Relaxed structures from a DFT study of an adatom of Bi on free-standing monolayer 1T-PtS2

They can include metastable forms and reference structures, such as a clean host or a free molecule. Learned potentials proposed many of the starting structures, and made any amorphous part.

A slab (BiPt25S50, net moment 1 μB), relaxed in HSE06:
76
Lattice="17.6268 0 0 -8.8134 15.2653 0 0 0 18" pbc="T T F"
S 12.233 1.079 6.517
S 1.737 1.016 6.618
S 5.275 1.033 6.572
S 8.784 1.03 6.563
S 15.867 1.002 6.645
S -0.013 4.072 6.61
S 3.501 4.079 6.593
S 7.025 4.086 6.568
S 10.552 4.091 6.563
S 14.098 4.073 6.593
S -1.769 7.129 6.597
S 1.748 7.132 6.6
S 5.269 7.141 6.594
S 8.795 7.128 6.573
S 12.329 7.136 6.588
S -3.535 10.183 6.6
S -0.008 10.18 6.597
S 3.518 10.188 6.61
S 7.04 10.198 6.618
S 10.567 10.194 6.616
S -5.308 13.23 6.615
S -1.778 13.234 6.588
S 1.759 13.232 6.593
S 5.303 13.235 6.645
S 8.815 13.228 6.644
Pt 3.525 0.009 7.821
Pt 7.034 0.01 7.803
Pt 10.548 0.018 7.793
Pt 14.056 0.026 7.828
Pt 1.751 3.06 7.832
Pt 5.274 3.064 7.805
Pt 8.792 3.066 7.787
Pt 12.31 3.069 7.793
Pt 15.847 3.056 7.837
Pt -0.013 6.112 7.826
Pt 3.511 6.114 7.82
Pt 7.035 6.113 7.805
Pt 10.56 6.116 7.803
Pt 14.089 6.112 7.814
Pt -1.771 9.165 7.822
Pt 1.751 9.168 7.827
Pt 5.277 9.166 7.832
Pt 8.805 9.154 7.822
Pt 12.332 9.163 7.826
Pt -3.532 12.217 7.826
Pt -0.011 12.221 7.814
Pt 3.513 12.226 7.837
Pt 0.014 0.005 7.874
Pt -7.051 12.213 7.864
Pt 7.053 12.197 7.873
S 3.526 2.044 9.045
S 7.038 2.046 9.021
S 10.548 2.052 9.011
S 14.053 2.056 9.033
S -1.781 5.1 9.048
S 1.754 5.096 9.049
S 5.278 5.094 9.036
S 8.798 5.094 9.021
S 12.321 5.099 9.032
S -3.534 8.143 9.044
S -0.012 8.148 9.049
S 3.514 8.146 9.049
S 7.044 8.136 9.046
S 10.567 8.141 9.044
S -1.769 11.202 9.044
S 1.743 11.205 9.048
S -3.53 14.257 9.043
S -0.019 14.259 9.032
S 3.483 14.279 9.033
S -0.009 2.052 9.074
S -5.28 11.191 9.067
S 5.269 11.194 9.074
S 8.819 11.173 9.091
S 7.144 14.194 9.145
S -7.029 14.254 9.091
Bi 7.986 13.713 11.483

A slab (BiPt25S50, charge -1), relaxed in HSE06:
76
Lattice="17.6268 0 0 -8.8134 15.2653 0 0 0 18" pbc="T T F"
S 12.268 1.049 6.883
S 15.77 1.073 6.887
S 10.518 4.104 6.947
S 14.04 4.116 6.884
S 8.795 1.047 6.954
S -1.736 7.107 6.971
S 1.799 7.098 7.043
S 12.305 7.125 6.954
S -3.51 10.175 7.022
S 0.037 10.156 6.994
S 3.566 10.159 7.044
S -1.753 13.218 7.022
S 1.791 13.215 6.971
S 5.237 1.028 7.112
S 0.065 4.027 7.071
S 7.003 4.078 7.059
S 5.292 7.122 7.087
S 8.783 7.161 7.059
S 10.542 10.216 7.112
S 5.359 13.196 7.071
S 3.502 4.015 7.157
S 7.088 10.226 7.158
S -5.255 13.211 7.213
S 1.747 0.895 7.397
S 8.912 13.304 7.396
Pt 12.305 3.073 8.129
Pt 10.57 0.009 8.164
Pt 14.057 0.023 8.172
Pt 8.803 3.06 8.218
Pt 15.822 3.081 8.172
Pt 0.01 6.091 8.242
Pt 10.565 6.112 8.218
Pt 14.091 6.107 8.164
Pt -5.268 9.137 8.24
Pt -1.733 9.135 8.214
Pt 1.785 9.147 8.247
Pt 0.036 12.199 8.214
Pt 3.544 12.212 8.242
Pt -1.733 15.259 8.24
Pt 3.53 6.093 8.314
Pt 7.047 6.109 8.301
Pt 5.302 9.162 8.314
Pt -3.454 12.171 8.316
Pt 1.758 3.024 8.424
Pt 5.287 3.042 8.351
Pt 8.823 9.166 8.351
Pt 7.074 12.231 8.425
Pt 17.467 0.092 8.521
Pt -6.949 12.164 8.497
Pt -5.195 15.203 8.497
S 14.041 2.07 9.349
S 10.582 2.036 9.388
S -1.8 5.106 9.417
S 12.342 5.083 9.389
S -3.496 8.111 9.428
S 0.042 14.237 9.428
S 3.492 14.271 9.416
S 7.097 2.012 9.494
S 1.746 5.123 9.54
S 8.831 5.078 9.477
S 0.009 8.131 9.452
S 3.525 8.142 9.508
S 10.62 8.113 9.494
S -1.674 11.144 9.472
S 1.777 11.192 9.452
S 5.25 11.192 9.541
S -0.144 2.175 9.594
S 5.298 5.091 9.555
S 7.053 8.132 9.555
S -5.149 11.066 9.573
S -3.345 14.191 9.574
S 6.857 14.301 9.596
S 3.559 2.023 9.664
S 8.842 11.173 9.665
S -6.302 13.815 10.072
Bi -8.234 14.919 11.117

A slab (BiPt25S50, charge +2, net moment 1 μB), relaxed in rev-vdW-DF2:
76
Lattice="17.756 0 0 -8.878 15.3771 0 0 0 18" pbc="T T F"
S 8.876 1.007 6.719
S 12.443 1.008 6.739
S 7.097 4.097 6.69
S 10.672 4.097 6.69
S 5.31 7.183 6.719
S 8.885 7.193 6.69
S 12.452 7.189 6.723
S 7.095 10.272 6.739
S 1.81 1.044 6.753
S 5.312 1.004 6.757
S 15.978 1.029 6.77
S -0.002 4.083 6.816
S 3.526 4.097 6.757
S 14.257 4.081 6.776
S -1.757 7.172 6.773
S 1.759 7.17 6.775
S -0.004 10.249 6.776
S -3.545 10.269 6.773
S 3.541 10.254 6.756
S 10.663 10.306 6.776
S -5.343 13.334 6.816
S -1.789 13.316 6.775
S 1.773 13.316 6.756
S 5.333 13.33 6.766
S 8.881 13.323 6.77
Pt 8.885 3.079 7.936
Pt 7.109 6.155 7.936
Pt 10.657 6.153 7.938
Pt 3.582 0.03 8.045
Pt 7.11 0.004 7.992
Pt 10.653 0 7.981
Pt 14.194 0.003 8.015
Pt 1.817 3.087 8.045
Pt 5.348 3.087 7.967
Pt 12.426 3.078 7.965
Pt 0 6.15 8.041
Pt 14.204 6.148 7.99
Pt 3.558 6.155 7.992
Pt -1.776 9.226 8.017
Pt 1.775 9.226 8.012
Pt 5.326 9.225 7.981
Pt 8.879 9.222 7.965
Pt 12.427 9.226 7.991
Pt -3.552 12.302 8.041
Pt -0.001 12.301 8.012
Pt 3.548 12.3 8.004
Pt 7.1 12.29 8.015
Pt 8.875 15.375 7.971
Pt 15.95 3.075 8.071
Pt 10.638 12.275 8.071
S 7.123 2.075 9.206
S 10.65 2.069 9.197
S 5.359 5.131 9.206
S 8.885 5.129 9.173
S 12.407 5.126 9.211
S -3.571 8.189 9.234
S 3.567 8.196 9.236
S 7.117 8.188 9.197
S 10.643 8.181 9.211
S 5.326 11.266 9.246
S 0.004 14.368 9.236
S 3.542 14.356 9.246
S 0.056 2.019 9.293
S 14.162 2.048 9.272
S 3.598 2.077 9.274
S -1.795 5.135 9.288
S 1.799 5.138 9.283
S -0.001 8.204 9.267
S 8.855 11.24 9.272
S -5.328 11.255 9.288
S -1.774 11.274 9.267
S 1.779 11.278 9.252
S -7.102 14.416 9.294
S -3.529 14.365 9.283
S 7.114 14.359 9.258
Bi 0.724 0.418 11.31

A slab (BiPt25S50, charge +1, net moment 2 μB), relaxed in rev-vdW-DF2:
76
Lattice="17.756 0 0 -8.878 15.3771 0 0 0 18" pbc="T T F"
S 1.767 1.02 6.506
S 5.322 1.019 6.487
S 8.883 1.019 6.487
S 12.438 1.02 6.506
S 15.98 1.035 6.504
S -0.007 4.101 6.508
S 3.543 4.099 6.487
S 7.102 4.101 6.474
S 10.661 4.1 6.486
S 14.212 4.101 6.507
S -1.775 7.178 6.513
S 1.769 7.18 6.502
S 5.324 7.184 6.487
S 8.881 7.184 6.486
S 12.436 7.18 6.501
S -3.55 10.251 6.513
S -0.001 10.251 6.513
S 3.547 10.257 6.509
S 7.102 10.263 6.507
S 10.658 10.258 6.509
S -5.33 13.32 6.509
S -1.776 13.319 6.502
S 1.779 13.32 6.508
S 5.319 13.322 6.506
S 8.885 13.322 6.506
Pt 3.557 0.003 7.743
Pt 7.102 0 7.735
Pt 10.648 0.003 7.743
Pt 1.781 3.079 7.743
Pt 5.328 3.076 7.724
Pt 8.876 3.077 7.724
Pt 12.424 3.079 7.742
Pt 7.102 6.149 7.724
Pt 3.552 6.151 7.734
Pt 10.653 6.151 7.734
Pt 5.326 9.22 7.743
Pt 8.879 9.22 7.743
Pt 0.022 0.013 7.757
Pt 14.183 0.013 7.756
Pt -1.776 3.08 7.761
Pt -3.552 6.152 7.753
Pt 0 6.152 7.753
Pt -5.326 9.225 7.753
Pt -1.776 9.226 7.758
Pt 1.775 9.225 7.754
Pt -7.098 12.299 7.762
Pt -3.55 12.301 7.754
Pt -0.001 12.301 7.754
Pt 3.547 12.299 7.762
Pt 7.103 12.276 7.76
S 7.102 14.354 8.949
S 0.008 2.056 9.005
S 3.562 2.056 8.984
S 7.102 2.056 8.97
S 10.643 2.057 8.983
S 14.197 2.057 9.005
S -1.776 5.128 9.003
S 1.785 5.123 8.986
S 5.332 5.123 8.97
S 8.873 5.123 8.97
S 12.42 5.123 8.985
S -3.554 8.199 9
S 0.003 8.199 9
S 3.558 8.195 8.986
S 7.103 8.189 8.984
S 10.647 8.195 8.985
S -5.325 11.276 9.003
S -1.776 11.28 9
S 1.774 11.276 9.003
S 5.325 11.266 9.007
S 8.88 11.266 9.007
S -7.094 14.357 9.006
S -3.549 14.361 8.986
S -0.002 14.361 8.986
S 3.542 14.357 9.006
Bi 7.099 14.387 11.526

A slab (BiPt25S50, net moment 1 μB), relaxed in rev-vdW-DF2:
76
Lattice="17.756 0 0 -8.878 15.3771 0 0 0 18" pbc="T T F"
S 8.859 1.047 6.938
S 12.389 1.039 6.895
S 15.894 1.075 6.901
S 10.603 4.129 6.928
S 14.173 4.128 6.895
S 12.401 7.181 6.937
S 7.049 4.102 7.034
S -1.75 7.163 6.963
S 1.805 7.152 7.027
S 8.85 7.222 7.034
S 0.033 10.232 6.989
S 3.587 10.239 7.027
S -3.534 10.255 7.018
S -1.769 13.31 7.018
S 1.8 13.311 6.963
S 5.253 1.013 7.113
S 3.525 4.044 7.129
S 0.051 4.06 7.057
S 5.327 7.176 7.056
S 7.138 10.302 7.129
S 10.627 10.322 7.113
S 5.387 13.303 7.057
S -5.295 13.309 7.218
S 1.763 0.897 7.38
S 8.983 13.402 7.38
Pt 12.396 3.094 8.141
Pt 10.646 0.008 8.174
Pt 14.153 0.026 8.204
Pt 8.866 3.082 8.214
Pt 15.932 3.108 8.204
Pt 10.642 6.157 8.214
Pt 14.194 6.153 8.174
Pt -5.307 9.203 8.247
Pt -1.746 9.203 8.229
Pt 0.035 12.288 8.229
Pt -1.745 15.372 8.247
Pt 5.324 3.063 8.349
Pt 0.008 6.139 8.251
Pt 3.557 6.139 8.307
Pt 7.099 6.153 8.288
Pt 1.797 9.214 8.254
Pt 5.34 9.227 8.307
Pt 8.887 9.235 8.349
Pt -3.48 12.261 8.338
Pt 3.566 12.3 8.252
Pt 1.774 3.053 8.418
Pt 7.121 12.314 8.418
Pt 17.602 0.089 8.506
Pt -7.008 12.253 8.524
Pt -5.237 15.32 8.525
S 10.655 2.057 9.413
S 14.139 2.088 9.404
S 12.424 5.121 9.413
S 7.148 2.033 9.514
S -1.814 5.15 9.457
S 8.893 5.117 9.488
S -3.529 8.166 9.454
S 0.011 8.189 9.483
S 3.556 8.198 9.525
S 10.691 8.17 9.513
S -1.688 11.226 9.51
S 1.792 11.273 9.483
S 0.042 14.35 9.455
S 3.511 14.373 9.457
S -0.129 2.202 9.622
S 5.342 5.129 9.562
S 1.764 5.158 9.558
S 7.107 8.186 9.562
S -5.187 11.14 9.617
S 5.293 11.27 9.559
S -3.363 14.299 9.617
S 6.907 14.388 9.622
S 3.582 2.055 9.693
S 8.889 11.247 9.693
S -6.309 13.894 10.13
Bi -8.33 15.058 11.105

A slab (BiPt25S50, charge -1), relaxed in rev-vdW-DF2:
76
Lattice="17.756 0 0 -8.878 15.3771 0 0 0 18" pbc="T T F"
S 3.58 4.097 6.948
S 7.102 4.074 6.95
S 10.625 4.097 6.948
S 5.338 7.174 6.941
S 8.867 7.174 6.941
S 1.851 1.02 7.04
S 5.325 0.987 7.049
S 8.879 0.987 7.049
S 12.353 1.019 7.041
S -0.014 4.089 7.028
S 14.218 4.089 7.028
S -1.776 7.202 6.993
S 1.779 7.205 6.982
S 12.425 7.205 6.982
S -3.56 10.282 7.058
S 0.009 10.282 7.058
S 3.564 10.322 7.144
S 10.64 10.322 7.145
S -1.776 13.328 7.09
S 7.102 10.343 7.153
S -5.396 13.32 7.189
S 1.845 13.32 7.19
S 15.98 0.96 7.355
S 5.474 13.335 7.596
S 8.73 13.335 7.596
Pt 1.806 3.105 8.246
Pt 5.335 3.073 8.227
Pt 8.869 3.073 8.227
Pt 12.398 3.105 8.246
Pt 7.102 6.133 8.189
Pt -3.556 6.17 8.232
Pt 0.005 6.17 8.232
Pt 3.56 6.151 8.198
Pt 10.644 6.151 8.198
Pt -5.323 9.229 8.295
Pt -1.776 9.236 8.274
Pt 1.772 9.229 8.295
Pt 5.313 9.187 8.301
Pt 8.892 9.187 8.302
Pt -3.553 12.304 8.346
Pt 0.002 12.304 8.346
Pt -1.776 15.375 8.319
Pt 3.561 0.004 8.374
Pt 10.644 0.004 8.374
Pt -1.776 3.126 8.357
Pt 3.557 12.291 8.535
Pt 10.647 12.291 8.535
Pt 0.045 0.08 8.606
Pt 14.16 0.08 8.606
Pt 7.102 12.086 8.832
S 5.33 5.13 9.443
S 8.875 5.13 9.443
S 3.573 2.105 9.517
S 7.102 2.075 9.508
S 10.632 2.106 9.517
S -1.776 5.211 9.506
S 1.795 5.165 9.468
S 12.41 5.165 9.468
S 3.536 8.143 9.503
S 7.102 8.127 9.49
S 10.669 8.143 9.503
S -3.545 8.191 9.501
S -0.006 8.191 9.501
S 0.086 2.243 9.621
S 14.119 2.243 9.621
S -5.265 11.226 9.621
S 1.713 11.226 9.622
S -1.776 11.26 9.557
S -3.529 14.351 9.607
S -0.022 14.351 9.607
S -7.02 14.396 9.748
S 3.469 14.396 9.749
S 5.195 11.032 9.791
S 9.01 11.032 9.791
Bi 7.103 15.35 10.665
S 7.1 12.927 11.059
